Relaxed point defects in Ba8In8O19 (Cm)

Each is one defect in a periodic cell, named by the atoms that it adds and removes. Nearby atoms may have rearranged, and its site needn't be the most stable one. Unless it was free, the lattice is the bulk crystal's, which may come from another functional.

One Ba vacancy (Ba23In24O57, charge -2), relaxed in r2SCAN:
104
Lattice="-8.8768 0 8.4967 4.0715 8.296 8.4924 -4.0715 8.296 -8.4924" pbc="T T T"
In -6.269 8.332 -5.682
Ba -4.008 5.894 -4.35
Ba -4.01 10.944 -4.368
In -5.939 8.318 -2.708
O -1.868 6.4 -2.536
O -1.859 10.214 -2.488
In -2.031 4.112 -2.159
In -2.064 12.598 -2.199
O -4.195 4.284 -2.146
O -6.663 6.441 -2.069
O -4.179 12.267 -2.053
O -6.666 10.144 -2.035
In -10.811 8.292 -1.866
In -2.192 8.304 -1.887
O -4.229 8.278 -1.488
O -2.071 4.305 -0.053
Ba -8.48 5.975 -0.095
O -1.203 8.284 -0.057
Ba -8.472 10.608 -0.093
Ba -4.354 6.029 -0.014
O -9.805 8.283 -0.048
Ba -4.291 10.552 -0.009
O -2.041 12.311 -0.048
Ba -0.013 14.333 -0.005
O -1.95 1.839 1.816
O -6.331 6.465 1.82
In -10.424 8.297 1.941
O -6.234 10.103 1.874
O -1.886 14.761 1.924
O 0.023 4.283 1.981
In -1.777 8.245 1.956
O -4.318 4.004 2.092
In -6.46 4.183 2.066
O -8.629 4.272 2.112
In -2.116 4.258 2.088
O -2.717 6.449 2.102
O -8.608 12.311 2.092
O 0.013 12.274 2.109
In -6.453 12.385 2.056
In -2.141 12.467 2.055
O -4.301 12.593 2.103
O -11.111 6.396 2.228
O -11.138 10.178 2.222
O -2.506 10.157 2.214
In -6.561 8.278 2.821
O -8.659 8.295 3.028
O -0.048 8.312 3.006
Ba -4.24 10.669 4.137
O -2.296 3.963 4.176
O -6.514 4.292 4.19
Ba -4.204 5.907 4.197
O -6.493 12.304 4.188
O -2.193 12.56 4.187
Ba -4.436 2.327 4.257
Ba -8.759 5.956 4.258
Ba -8.793 10.632 4.263
Ba -0.104 10.576 4.259
Ba -4.414 14.265 4.256
In 2.389 8.236 5.827
In -6.216 8.304 5.8
O -2.114 10.187 5.937
O -6.432 1.896 5.967
O -6.393 14.683 5.986
O -2.335 6.331 6.188
In -2.231 4.141 6.295
In -6.588 4.176 6.325
O -4.438 12.272 6.348
In -6.595 12.382 6.327
In -2.274 12.456 6.324
O -8.751 4.009 6.352
O -4.442 4.234 6.352
O -6.893 6.441 6.443
O 1.733 10.142 6.447
O -8.741 12.607 6.357
O -6.953 10.14 6.454
In -2.415 8.295 6.597
O 1.884 6.452 6.731
O -4.477 8.367 6.976
O -6.591 4.043 8.44
O -2.299 4.207 8.444
Ba -8.69 6.022 8.409
Ba -4.487 6.022 8.421
Ba -0.125 5.986 8.364
O -1.41 8.337 8.424
Ba -8.779 10.597 8.391
Ba -0.032 10.611 8.44
O -2.321 12.296 8.439
Ba -8.863 2.296 8.518
Ba -4.578 10.546 8.533
O -6.603 12.513 8.451
O -6.406 6.501 10.261
In -1.999 8.3 10.411
O -6.462 10.069 10.473
In -6.709 4.3 10.561
In -6.712 12.361 10.562
O -2.702 6.409 10.695
O -2.757 10.163 10.735
In -6.881 8.175 11.381
O -0.235 8.288 11.49
Ba -4.454 5.91 12.631
O -6.626 4.285 12.677
Ba -4.527 10.646 12.66
O -6.75 12.315 12.695
O -4.698 8.32 15.475

One Ba vacancy (Ba23In24O57, charge -1, atomic moments summing to 0.7 μB), loosely relaxed in r2SCAN:
104
Lattice="-8.8768 0 8.4967 4.0715 8.296 8.4924 -4.0715 8.296 -8.4924" pbc="T T T"
In -6.278 8.331 -5.689
Ba -4.012 5.916 -4.352
Ba -4.024 10.94 -4.372
In -5.936 8.318 -2.707
O -1.84 6.411 -2.52
O -1.824 10.217 -2.444
In -2.031 4.161 -2.173
O -4.19 4.292 -2.151
In -2.062 12.547 -2.208
O -6.656 6.446 -2.057
O -4.177 12.248 -2.057
O -6.662 10.142 -2.035
In -10.808 8.295 -1.875
In -2.175 8.307 -1.849
O -4.215 8.28 -1.488
O -2.069 4.28 -0.065
Ba -8.474 5.988 -0.093
O -9.821 8.286 -0.053
Ba -8.458 10.596 -0.09
O -2.045 12.347 -0.053
Ba -4.368 6.037 -0.005
O -1.149 8.277 -0.023
Ba -4.294 10.548 0.001
O -1.947 1.836 1.809
O -6.337 6.459 1.828
In -10.42 8.303 1.939
O -6.221 10.105 1.885
O -1.867 14.769 1.915
O 0.025 4.289 1.977
In -1.769 8.243 1.977
O -4.319 4.01 2.091
In -6.462 4.183 2.068
O -8.636 4.264 2.113
In -2.116 4.257 2.083
O -2.709 6.449 2.103
O -8.608 12.302 2.092
O 0.02 12.285 2.097
In -6.454 12.387 2.059
In -2.141 12.491 2.052
O -4.299 12.594 2.105
O -11.117 6.405 2.221
O -11.147 10.18 2.218
O -2.469 10.161 2.222
In -6.553 8.278 2.827
O -8.655 8.298 3.016
O -0.067 8.269 3.125
Ba -4.238 10.68 4.136
O -2.294 3.963 4.171
O -6.524 4.28 4.19
Ba -4.199 5.898 4.204
O -6.508 12.319 4.188
O -2.189 12.579 4.184
Ba -4.439 2.322 4.251
Ba -8.738 5.966 4.256
Ba -8.774 10.623 4.267
Ba -0.13 10.618 4.253
Ba -4.425 14.27 4.257
In -6.211 8.302 5.808
O -2.121 10.195 5.942
O -6.451 1.894 5.954
In 2.322 8.25 5.989
O -6.414 14.684 5.988
O -2.333 6.319 6.223
In -2.231 4.123 6.29
In -6.585 4.166 6.324
O -4.441 4.217 6.35
O -4.44 12.287 6.345
In -6.595 12.388 6.326
In -2.277 12.473 6.321
O -8.757 3.999 6.35
O -6.878 6.43 6.448
O 1.699 10.144 6.377
O -8.743 12.616 6.358
O -6.945 10.145 6.455
In -2.409 8.294 6.596
O 1.862 6.424 6.672
O -4.471 8.364 6.984
O -6.595 4.039 8.441
O -2.292 4.191 8.445
Ba -8.705 5.984 8.374
Ba -4.467 6.004 8.402
Ba -0.155 5.962 8.357
O -1.379 8.342 8.413
Ba -8.796 10.626 8.364
Ba -0.055 10.636 8.448
O -2.321 12.3 8.437
Ba -8.85 2.301 8.531
Ba -4.56 10.562 8.51
O -6.605 12.502 8.458
Ba -8.872 14.324 8.495
O -6.359 6.473 10.305
In -1.995 8.299 10.395
O -6.452 10.054 10.512
In -6.706 4.239 10.564
In -6.711 12.417 10.567
O -2.71 6.41 10.683
O -2.759 10.161 10.724
In -6.968 8.177 11.183
O -0.239 8.285 11.488
Ba -4.471 5.915 12.627
O -6.623 4.265 12.675
Ba -4.525 10.644 12.659
O -6.751 12.328 12.691
O -4.71 8.325 15.459

One In vacancy (Ba24In23O57, charge +1), loosely relaxed in r2SCAN:
104
Lattice="-8.8768 0 8.4967 4.0715 8.296 8.4924 -4.0715 8.296 -8.4924" pbc="T T T"
Ba -4.001 5.914 -4.406
Ba -4 10.679 -4.406
O -2.012 6.433 -2.551
O -2.011 10.157 -2.552
O -6.544 6.349 -2.31
O -6.543 10.243 -2.31
In -2.028 4.088 -2.155
O -4.202 4.215 -2.161
O -4.202 12.378 -2.161
In -2.028 12.503 -2.154
In -10.546 8.296 -1.902
In -6.54 8.297 -1.779
In -2.413 8.295 -1.818
O -4.453 8.296 -1.203
O -8.578 8.296 -0.962
Ba -8.645 5.838 -0.063
Ba -4.307 5.921 -0.062
O -1.28 8.296 -0.084
Ba -4.307 10.671 -0.063
Ba -8.644 10.754 -0.062
O -2.074 4.276 -0.038
O -2.074 12.314 -0.037
O -6.413 6.406 1.609
O -6.411 10.185 1.61
In -1.846 8.295 1.907
O -1.82 1.864 1.955
O -1.822 14.728 1.956
O -4.344 3.98 2.073
In -6.483 4.086 2.061
O -8.604 4.168 2.136
In -2.199 4.262 2.078
O -0.07 4.399 2.133
In -6.571 8.295 2.1
O -0.07 12.195 2.133
In -2.198 12.33 2.078
O -8.605 12.423 2.136
In -6.483 12.505 2.061
O -4.344 12.609 2.074
O -10.937 6.18 2.213
O -2.704 6.477 2.219
O -2.702 10.115 2.219
O -10.938 10.411 2.207
O -0.062 8.295 2.95
Ba -8.901 6.053 4.124
O -7.087 8.295 4.071
Ba -8.899 10.539 4.125
O -2.27 4.138 4.177
O -6.515 4.392 4.176
Ba -4.347 6.02 4.249
Ba -4.347 10.572 4.247
O -6.517 12.201 4.176
O -2.269 12.453 4.177
Ba -4.416 2.385 4.29
Ba -0.111 6.019 4.295
Ba -0.11 10.572 4.293
Ba -4.417 14.207 4.29
In 2.558 8.295 5.929
O -2.08 6.409 6.022
O -2.079 10.184 6.022
O -6.435 1.973 6.063
In -6.482 8.296 6.089
O -6.435 14.618 6.066
O -8.771 4.088 6.319
In -2.292 4.174 6.301
In -6.63 4.251 6.308
O -4.458 4.36 6.346
O -4.458 12.23 6.345
In -6.63 12.341 6.308
In -2.293 12.418 6.302
O -8.771 12.506 6.321
O -6.924 6.416 6.589
O 1.82 6.475 6.594
In -2.398 8.296 6.646
O 1.82 10.116 6.593
O -6.929 10.177 6.584
O -4.476 8.297 6.694
Ba -0.125 5.959 8.342
Ba -0.124 10.632 8.34
O -6.657 4.159 8.429
O -2.36 4.311 8.424
Ba -8.772 6.022 8.433
Ba -8.771 10.57 8.435
O -2.36 12.281 8.424
O -6.657 12.432 8.429
Ba -8.727 2.292 8.537
Ba -4.606 6.073 8.505
O -1.399 8.295 8.486
Ba -4.605 10.519 8.505
Ba -8.726 14.3 8.539
O -6.504 6.497 10.367
O -6.506 10.095 10.365
In -1.998 8.296 10.473
In -6.733 4.235 10.585
In -6.733 12.357 10.585
In 1.647 8.297 10.663
O -2.719 6.443 10.79
O -2.723 10.148 10.785
In -6.82 8.296 11.357
O -0.187 8.296 11.553
O -6.795 4.385 12.736
Ba -4.502 5.895 12.698
Ba -4.501 10.696 12.698
O -6.795 12.204 12.735
O -4.473 8.295 15.55

One In vacancy (Ba24In23O57, charge +3), loosely relaxed in r2SCAN:
104
Lattice="-8.8768 0 8.4967 4.0715 8.296 8.4924 -4.0715 8.296 -8.4924" pbc="T T T"
Ba -4.025 5.931 -4.371
Ba -4.023 10.665 -4.368
O -1.987 6.429 -2.503
O -1.987 10.161 -2.503
O -6.466 6.358 -2.36
O -6.463 10.233 -2.361
In -2.04 4.132 -2.178
O -4.201 4.195 -2.17
O -4.201 12.397 -2.168
In -2.04 12.459 -2.177
In -10.492 8.295 -1.882
In -6.49 8.296 -1.794
In -2.387 8.295 -1.771
O -4.414 8.295 -1.139
O -8.522 8.295 -0.991
O -2.096 4.201 -0.056
Ba -4.335 5.907 -0.054
O -1.165 8.295 -0.076
Ba -4.334 10.684 -0.054
O -2.095 12.39 -0.055
Ba -8.627 5.85 -0.041
Ba -8.625 10.739 -0.04
O -6.427 6.397 1.633
O -6.425 10.194 1.631
O -1.81 1.855 1.926
In -1.908 8.296 1.858
O -1.813 14.737 1.926
O -4.352 3.974 2.085
In -6.495 4.067 2.076
In -2.198 4.232 2.068
O -0.056 4.411 2.106
In -6.54 8.296 2.11
O -0.057 12.182 2.106
In -2.198 12.361 2.069
In -6.494 12.524 2.077
O -4.352 12.617 2.084
O -8.615 4.166 2.154
O -10.939 6.216 2.202
O -2.695 6.461 2.187
O -2.696 10.131 2.185
O -10.938 10.379 2.199
O -8.615 12.427 2.154
O -0.091 8.296 2.918
Ba -8.863 6.069 4.125
O -6.998 8.295 4.095
Ba -8.862 10.524 4.125
O -2.256 4.128 4.162
O -6.544 4.357 4.189
Ba -4.36 5.998 4.224
Ba -4.358 10.596 4.224
O -6.543 12.233 4.189
O -2.256 12.462 4.163
Ba -4.426 2.368 4.3
Ba -0.141 6.013 4.28
Ba -0.14 10.577 4.278
Ba -4.426 14.221 4.299
O -2.123 6.405 6.013
O -2.12 10.186 6.014
O -6.482 1.951 6.086
In -6.456 8.295 6.122
O -6.481 14.638 6.091
O -8.784 4.061 6.314
In -6.633 4.234 6.313
In -2.296 4.164 6.287
O -4.46 4.313 6.336
O -4.46 12.277 6.337
In -6.633 12.356 6.312
In -2.296 12.428 6.286
O -8.783 12.53 6.317
O 1.757 6.488 6.36
O 1.757 10.102 6.357
O -6.921 6.407 6.599
In 2.507 8.295 6.592
O -6.923 10.184 6.598
In -2.411 8.296 6.657
O -4.482 8.297 6.831
Ba -8.852 5.935 8.336
Ba -0.163 5.925 8.349
Ba -8.852 10.654 8.339
Ba -0.163 10.667 8.347
O -6.643 4.18 8.446
O -2.364 4.301 8.422
O -2.363 12.291 8.422
O -6.644 12.413 8.446
Ba -4.56 6.037 8.467
O -1.343 8.295 8.467
Ba -4.56 10.555 8.467
Ba -8.63 2.327 8.636
Ba -8.629 14.269 8.638
In -1.99 8.296 10.447
O -6.367 6.475 10.499
O -6.37 10.119 10.495
In -6.726 4.188 10.602
In -7.107 8.297 10.621
In -6.725 12.405 10.601
In 1.637 8.297 10.687
O -2.727 6.451 10.788
O -2.73 10.14 10.781
O -0.198 8.296 11.558
O -6.809 4.366 12.728
Ba -4.544 5.929 12.701
Ba -4.544 10.662 12.699
O -6.81 12.225 12.727
O -4.435 8.295 15.733

One In vacancy (Ba24In23O57, charge -1), loosely relaxed in r2SCAN:
104
Lattice="-8.8768 0 8.4967 4.0715 8.296 8.4924 -4.0715 8.296 -8.4924" pbc="T T T"
In -6.273 8.295 -5.65
Ba -3.969 5.894 -4.325
Ba -3.969 10.696 -4.325
In -5.93 8.296 -2.647
O -1.815 6.365 -2.506
O -1.816 10.226 -2.508
In -2.015 4.1 -2.186
O -4.187 4.256 -2.151
O -4.187 12.336 -2.152
In -2.015 12.492 -2.186
O -6.627 6.444 -1.966
O -6.626 10.148 -1.966
In -2.121 8.296 -1.917
In -10.796 8.296 -1.772
O -4.164 8.295 -1.501
O -2.046 4.217 -0.057
O -1.062 8.295 -0.104
O -2.046 12.374 -0.057
Ba -4.385 6.007 0.03
O -9.793 8.295 0.04
Ba -4.383 10.584 0.029
Ba -8.326 6.059 0.089
Ba -8.326 10.533 0.088
O -1.859 1.802 1.881
O -6.243 6.164 1.9
In -1.774 8.295 1.863
O -6.242 10.427 1.899
O -1.859 14.787 1.883
In -10.429 8.296 2.05
O -4.259 3.866 2.116
In -6.428 4.082 2.055
In -2.145 4.092 2.068
O -8.646 4.2 2.1
O -0.006 4.323 2.103
O -0.006 12.269 2.103
O -8.646 12.391 2.099
In -6.429 12.51 2.055
In -2.146 12.499 2.068
O -4.26 12.724 2.118
O -11.183 6.381 2.175
O -2.546 6.421 2.16
O -11.185 10.211 2.172
O -2.544 10.17 2.16
O -0.054 8.296 3.013
O -8.889 8.296 3.362
Ba -4.422 5.945 4.031
Ba -4.422 10.647 4.029
O -2.182 4.004 4.191
O -6.478 4.163 4.221
Ba -8.642 5.972 4.177
Ba -8.642 10.621 4.177
O -6.48 12.429 4.222
O -2.183 12.587 4.191
Ba -4.384 2.296 4.306
Ba -0.158 5.984 4.259
Ba -0.157 10.608 4.259
Ba -4.385 14.296 4.307
In 2.432 8.295 5.773
O -2.218 6.432 5.867
O -2.217 10.16 5.866
O -6.419 1.843 5.95
O -6.419 14.747 5.953
In -6.557 4.026 6.338
In -2.289 4.161 6.307
O -4.437 4.285 6.333
O -6.895 6.403 6.324
O -6.897 10.188 6.326
O -4.437 12.306 6.333
In -2.289 12.43 6.307
In -6.557 12.564 6.339
O -8.728 3.964 6.363
O 1.721 6.455 6.426
O 1.72 10.136 6.425
O -8.728 12.628 6.365
In -6.414 8.296 6.457
In -2.464 8.296 6.605
O -4.502 8.296 7.133
O -6.611 4.012 8.435
O -2.273 4.422 8.399
Ba -8.772 5.911 8.384
Ba -0.038 6.017 8.398
O -1.418 8.295 8.395
Ba -0.038 10.574 8.397
Ba -8.773 10.68 8.384
O -2.273 12.168 8.398
O -6.612 12.58 8.436
Ba -8.862 2.237 8.516
Ba -4.523 5.94 8.51
Ba -4.523 10.651 8.51
Ba -8.862 14.355 8.517
O -6.563 6.495 10.247
O -6.563 10.096 10.248
In -2.002 8.296 10.389
In -6.72 4.196 10.547
In -6.719 12.396 10.548
O -2.778 6.446 10.707
O -2.777 10.147 10.706
In -6.832 8.295 11.253
O -0.23 8.296 11.448
Ba -4.499 10.671 12.649
O -6.76 4.321 12.672
Ba -4.498 5.919 12.651
O -6.762 12.27 12.673
O -4.716 8.295 15.488

One In vacancy (Ba24In23O57, charge -3), loosely relaxed in r2SCAN:
104
Lattice="-8.8768 0 8.4967 4.0715 8.296 8.4924 -4.0715 8.296 -8.4924" pbc="T T T"
In -6.31 8.295 -5.672
Ba -3.994 5.916 -4.323
Ba -3.994 10.674 -4.324
In -5.965 8.296 -2.665
O -1.798 10.192 -2.555
O -1.796 6.398 -2.549
In -2.009 4.157 -2.188
O -4.191 4.277 -2.154
O -4.191 12.315 -2.155
In -2.01 12.433 -2.188
O -6.639 6.448 -1.969
O -6.638 10.144 -1.969
In -2.144 8.296 -1.908
In -10.812 8.295 -1.822
O -4.191 8.295 -1.528
O -2.044 4.251 -0.067
O -1.156 8.296 -0.074
O -2.045 12.336 -0.067
Ba -4.393 6.005 0.021
O -9.807 8.296 -0.011
Ba -4.393 10.586 0.02
Ba -8.347 6.053 0.075
Ba -8.347 10.539 0.075
O -1.874 1.792 1.851
O -6.228 6.137 1.851
In -1.811 8.296 1.899
O -6.229 10.456 1.851
O -1.876 14.797 1.85
In -6.442 4.063 2.038
In -10.485 8.297 1.98
In -6.443 12.53 2.038
O -4.259 3.829 2.08
In -2.144 4.079 2.053
O -8.655 4.262 2.144
O -0.014 4.315 2.103
O -8.655 12.33 2.144
O -0.014 12.276 2.102
In -2.144 12.511 2.052
O -4.26 12.762 2.081
O -11.277 6.411 2.157
O -2.539 6.406 2.16
O -11.277 10.182 2.156
O -2.54 10.186 2.161
O -0.053 8.297 2.993
O -8.867 8.296 3.164
Ba -4.399 5.934 3.994
Ba -4.402 10.657 3.993
O -2.173 3.981 4.183
O -6.474 4.169 4.21
Ba -0.144 5.975 4.249
Ba -8.508 6.084 4.221
Ba -8.508 10.508 4.219
Ba -0.143 10.617 4.248
O -6.476 12.424 4.21
O -2.173 12.612 4.182
Ba -4.43 2.304 4.318
Ba -4.431 14.287 4.318
In 2.438 8.296 5.773
O -2.171 6.443 5.891
In -5.948 8.295 5.925
O -2.17 10.148 5.89
O -6.461 1.874 5.965
O -6.461 14.716 5.967
O -4.43 4.248 6.335
In -2.299 4.187 6.302
O -4.431 12.342 6.333
In -2.299 12.405 6.301
O -8.741 4.001 6.361
In -6.568 4.151 6.357
O 1.743 6.436 6.402
O 1.742 10.157 6.399
In -6.568 12.44 6.357
O -8.743 12.589 6.362
O -6.825 10.213 6.548
O -6.823 6.378 6.552
In -2.541 8.296 6.679
O -4.435 8.296 7.531
O -2.286 4.443 8.39
Ba -8.698 5.991 8.395
Ba -0.038 6.008 8.358
O -1.319 8.295 8.395
Ba -8.698 10.601 8.395
Ba -0.038 10.583 8.358
O -2.286 12.148 8.39
Ba -8.866 2.265 8.478
O -6.618 3.935 8.471
Ba -4.624 5.943 8.526
Ba -4.623 10.648 8.525
O -6.619 12.655 8.47
Ba -8.867 14.326 8.478
O -6.58 6.449 10.366
In -2.014 8.296 10.352
O -6.578 10.143 10.368
In -6.726 4.129 10.575
In -6.726 12.463 10.575
O -2.795 6.454 10.729
O -2.793 10.139 10.729
In -6.821 8.296 11.284
O -0.264 8.296 11.474
O -6.789 4.271 12.685
Ba -4.521 5.863 12.665
Ba -4.522 10.727 12.664
O -6.789 12.324 12.685
O -4.728 8.295 15.497

One In vacancy (Ba24In23O57, charge -2, atomic moments summing to 0.6 μB), relaxed in r2SCAN:
104
Lattice="-8.8768 0 8.4967 4.0715 8.296 8.4924 -4.0715 8.296 -8.4924" pbc="T T T"
In -6.294 8.295 -5.666
Ba -3.988 5.908 -4.325
Ba -3.987 10.681 -4.325
In -5.958 8.295 -2.659
O -1.812 6.389 -2.536
O -1.814 10.202 -2.54
In -2.012 4.143 -2.185
O -4.191 4.266 -2.152
O -4.191 12.325 -2.153
In -2.012 12.448 -2.186
O -6.639 6.442 -1.972
O -6.639 10.149 -1.973
In -2.146 8.296 -1.906
In -10.808 8.296 -1.806
O -4.191 8.296 -1.514
O -2.041 4.247 -0.062
O -1.135 8.296 -0.082
O -2.042 12.342 -0.062
Ba -4.392 6.006 0.021
O -9.799 8.296 0.001
Ba -4.391 10.586 0.021
Ba -8.342 6.053 0.077
Ba -8.342 10.539 0.076
O -1.871 1.799 1.861
O -6.233 6.146 1.869
In -1.799 8.295 1.89
O -6.233 10.446 1.868
O -1.872 14.79 1.861
In -6.438 4.069 2.044
In -10.467 8.296 1.997
In -6.438 12.523 2.044
O -4.259 3.849 2.1
In -2.142 4.089 2.06
O -8.652 4.237 2.125
O -0.009 4.321 2.103
O -0.009 12.27 2.103
O -8.652 12.354 2.124
In -2.142 12.502 2.059
O -4.259 12.741 2.101
O -11.236 6.395 2.159
O -2.545 6.412 2.163
O -11.238 10.197 2.158
O -2.544 10.179 2.164
O -0.054 8.296 3.003
O -8.87 8.296 3.221
Ba -4.406 5.94 3.999
Ba -4.407 10.651 3.998
O -2.179 3.995 4.187
O -6.479 4.174 4.214
Ba -8.582 6.037 4.198
Ba -8.582 10.555 4.197
O -6.481 12.419 4.214
O -2.179 12.597 4.187
Ba -4.412 2.304 4.319
Ba -0.143 5.977 4.256
Ba -0.143 10.614 4.256
Ba -4.413 14.288 4.319
In 2.438 8.295 5.781
O -2.191 6.445 5.871
O -2.191 10.147 5.87
O -6.45 1.869 5.965
O -6.45 14.722 5.967
In -6.1 8.296 6.068
In -6.565 4.11 6.345
In -2.297 4.183 6.304
O -4.437 4.279 6.334
O -4.437 12.313 6.333
In -2.297 12.408 6.304
In -6.565 12.482 6.345
O -8.733 4.002 6.364
O 1.745 6.437 6.416
O 1.744 10.154 6.413
O -8.734 12.588 6.365
O -6.859 6.414 6.472
O -6.86 10.178 6.47
In -2.479 8.296 6.661
O -4.444 8.296 7.37
O -2.283 4.443 8.393
Ba -8.724 5.973 8.394
Ba -0.026 6.006 8.379
O -1.337 8.295 8.405
Ba -8.723 10.619 8.394
Ba -0.027 10.585 8.379
O -2.283 12.149 8.393
Ba -8.863 2.26 8.489
O -6.614 3.986 8.453
Ba -4.588 5.949 8.527
Ba -4.587 10.643 8.527
O -6.615 12.605 8.453
Ba -8.865 14.331 8.489
O -6.569 6.466 10.336
O -6.567 10.125 10.337
In -2.003 8.296 10.374
In -6.724 4.157 10.565
In -6.724 12.434 10.565
O -2.792 6.453 10.719
O -2.791 10.14 10.718
In -6.826 8.295 11.283
O -0.251 8.296 11.478
O -6.773 4.282 12.682
Ba -4.516 5.885 12.662
Ba -4.517 10.706 12.661
O -6.774 12.31 12.683
O -4.722 8.295 15.502

One O vacancy (Ba24In24O56, charge +2), loosely relaxed in r2SCAN:
104
Lattice="-8.8768 0 8.4967 4.0715 8.296 8.4924 -4.0715 8.296 -8.4924" pbc="T T T"
In -6.319 8.272 -5.691
Ba -3.984 5.908 -4.306
Ba -4.12 10.593 -4.333
In -5.989 8.285 -2.683
O -1.898 10.278 -2.663
O -1.853 6.426 -2.493
In -2.015 4.101 -2.159
O -4.145 12.286 -2.219
O -4.162 4.288 -2.109
O -6.659 10.164 -2.052
O -6.654 6.442 -2
In -2.044 12.421 -2.021
In -10.838 8.297 -1.876
In -2.191 8.359 -1.927
O -4.22 8.343 -1.544
Ba -8.481 6.028 -0.074
O -1.22 8.339 -0.1
Ba -8.454 10.576 -0.11
O -1.962 4.25 -0.015
Ba -4.285 6.043 -0.016
O -9.878 8.336 -0.04
O -2.032 12.27 0.016
Ba -4.342 10.548 0.05
O -6.199 6.477 1.843
O -1.957 14.759 1.814
O -1.874 1.832 1.901
In -1.804 8.308 1.898
O -6.296 10.144 1.881
In -10.42 8.331 1.959
O -4.289 4.001 2.099
In -2.13 4.099 2.076
In -6.452 4.198 2.051
O -8.634 4.318 2.085
O 0.016 12.293 2.13
In -6.451 12.415 2.073
In -2.141 12.481 2.102
O -4.303 12.598 2.111
O -2.432 6.395 2.23
O -11.174 6.451 2.22
O -2.542 10.171 2.231
O 0.126 4.29 2.297
O -11.083 10.247 2.337
O -8.696 12.296 2.256
In -6.529 8.281 2.806
O -0.01 8.323 2.923
O -8.628 8.257 2.971
Ba -4.25 5.9 4.133
O -2.185 4.028 4.196
O -6.509 4.299 4.174
Ba -4.237 10.688 4.185
O -6.494 12.329 4.194
O -2.174 12.592 4.218
Ba -4.454 2.314 4.252
Ba -8.76 5.976 4.275
Ba -0.226 6.058 4.279
Ba -8.628 10.532 4.276
Ba -0.115 10.615 4.284
Ba -4.417 14.271 4.287
In -6.197 8.292 5.833
In 2.416 8.274 5.787
O -6.452 1.897 5.956
O -2.144 6.385 6.013
O -2.119 10.203 5.979
O -6.435 14.685 5.981
O -8.848 12.583 6.17
In -2.285 4.108 6.327
In -6.592 4.189 6.297
O 1.728 6.322 6.281
In -6.591 12.409 6.325
In -2.267 12.489 6.348
O -8.75 4.009 6.36
O -4.438 4.288 6.351
O -4.438 12.316 6.37
O -6.907 6.445 6.494
O 1.742 10.129 6.476
O -6.91 10.165 6.461
In -2.439 8.306 6.64
O -4.476 8.298 7.045
Ba -8.886 2.23 8.449
O -6.606 3.993 8.39
O -2.3 4.25 8.45
Ba -8.748 6.02 8.394
Ba -0.082 5.996 8.429
O -1.384 8.288 8.426
Ba -0.083 10.599 8.415
O -2.287 12.331 8.448
O -6.693 12.581 8.426
Ba -4.555 6.028 8.47
Ba -8.653 10.554 8.494
Ba -4.545 10.589 8.498
Ba -8.856 14.318 8.523
O -6.487 10.111 10.342
In -6.69 4.136 10.425
In -2.02 8.301 10.401
O -6.458 6.369 10.515
In -6.705 12.43 10.564
O -2.737 6.4 10.665
O -2.745 10.182 10.702
In -6.797 8.29 11.316
O -0.267 8.289 11.492
Ba -4.397 5.996 12.638
Ba -4.495 10.692 12.625
O -6.744 12.318 12.692
O -4.741 8.25 15.479

One O vacancy (Ba24In24O56, charge +4), loosely relaxed in r2SCAN:
104
Lattice="-8.8768 0 8.4967 4.0715 8.296 8.4924 -4.0715 8.296 -8.4924" pbc="T T T"
Ba -4.05 5.964 -4.341
Ba -4.105 10.607 -4.297
O -1.93 10.177 -2.609
O -1.896 6.401 -2.481
In -2.045 4.153 -2.199
O -4.202 4.318 -2.164
O -6.716 6.427 -2.198
O -6.72 10.169 -2.197
In -2.026 12.395 -2.189
O -4.197 12.244 -2.15
In -6.169 8.296 -2.025
In -10.781 8.305 -1.865
In -2.18 8.31 -1.876
O -4.238 8.313 -1.443
O -2.064 4.205 -0.065
Ba -8.507 5.942 -0.072
O -9.714 8.302 -0.082
O -1.198 8.328 -0.065
Ba -8.498 10.645 -0.09
O -2.061 12.311 -0.059
Ba -4.229 6.009 0.05
Ba -4.234 10.579 0.09
O -6.208 6.5 1.82
O -6.27 10.125 1.821
O -1.844 1.842 1.918
In -10.358 8.261 1.892
In -1.728 8.294 1.929
O -1.867 14.756 1.894
O -4.291 4.019 2.093
In -6.455 4.243 2.061
In -2.132 4.15 2.063
O -8.613 4.325 2.132
O 0.029 4.309 2.089
O -8.673 12.332 2.126
O -0.006 12.346 2.109
In -6.472 12.38 2.065
In -2.142 12.438 2.061
O -4.302 12.579 2.089
O -11.146 6.414 2.22
O -2.436 6.408 2.223
O -11.255 10.078 2.183
O -2.445 10.164 2.281
In -6.543 8.301 2.803
O 0.124 8.232 2.888
O -8.64 8.31 3.018
Ba -4.229 5.936 4.144
O -2.19 4.004 4.184
O -6.497 4.319 4.201
Ba -4.245 10.667 4.176
Ba -0.159 10.652 4.235
O -6.504 12.303 4.188
O -2.194 12.586 4.185
Ba -4.466 14.245 4.25
Ba -4.494 2.357 4.252
Ba -0.123 5.95 4.267
Ba -8.759 6.01 4.285
Ba -8.698 10.58 4.318
In -6.166 8.288 5.844
O -2.069 10.198 6.039
O -6.452 14.686 5.99
O -6.449 1.954 6.066
O -2.074 6.388 6.051
In 2.366 8.261 6.051
In -6.59 4.248 6.346
In -2.268 4.153 6.307
O -4.42 12.305 6.34
In -6.574 12.378 6.335
In -2.277 12.442 6.312
O -8.755 4.043 6.36
O -4.423 4.304 6.353
O 1.723 6.391 6.406
O 1.716 10.144 6.355
O -8.753 12.534 6.351
O -6.887 6.459 6.537
O -6.869 10.15 6.473
In -2.381 8.299 6.7
O -4.425 8.287 7.065
Ba -0.151 5.886 8.336
Ba -8.817 5.974 8.348
Ba -0.18 10.698 8.338
Ba -8.852 2.306 8.434
O -2.323 4.224 8.431
Ba -4.486 5.979 8.442
Ba -8.669 10.587 8.443
O -2.296 12.393 8.429
O -6.603 12.574 8.447
O -6.608 4.178 8.514
O -1.241 8.286 8.48
Ba -4.556 10.59 8.506
Ba -8.815 14.247 8.475
In -2.052 8.296 10.409
O -6.533 10.222 10.353
In -6.74 3.872 10.597
In 1.535 8.3 10.584
In -6.705 12.474 10.574
O -2.789 6.42 10.679
O -2.713 10.194 10.702
In -6.707 8.478 11.365
O -0.26 8.299 11.549
O -6.765 4.318 12.653
Ba -4.451 5.891 12.729
Ba -4.447 10.738 12.668
O -6.78 12.331 12.688
O -4.696 8.285 15.515
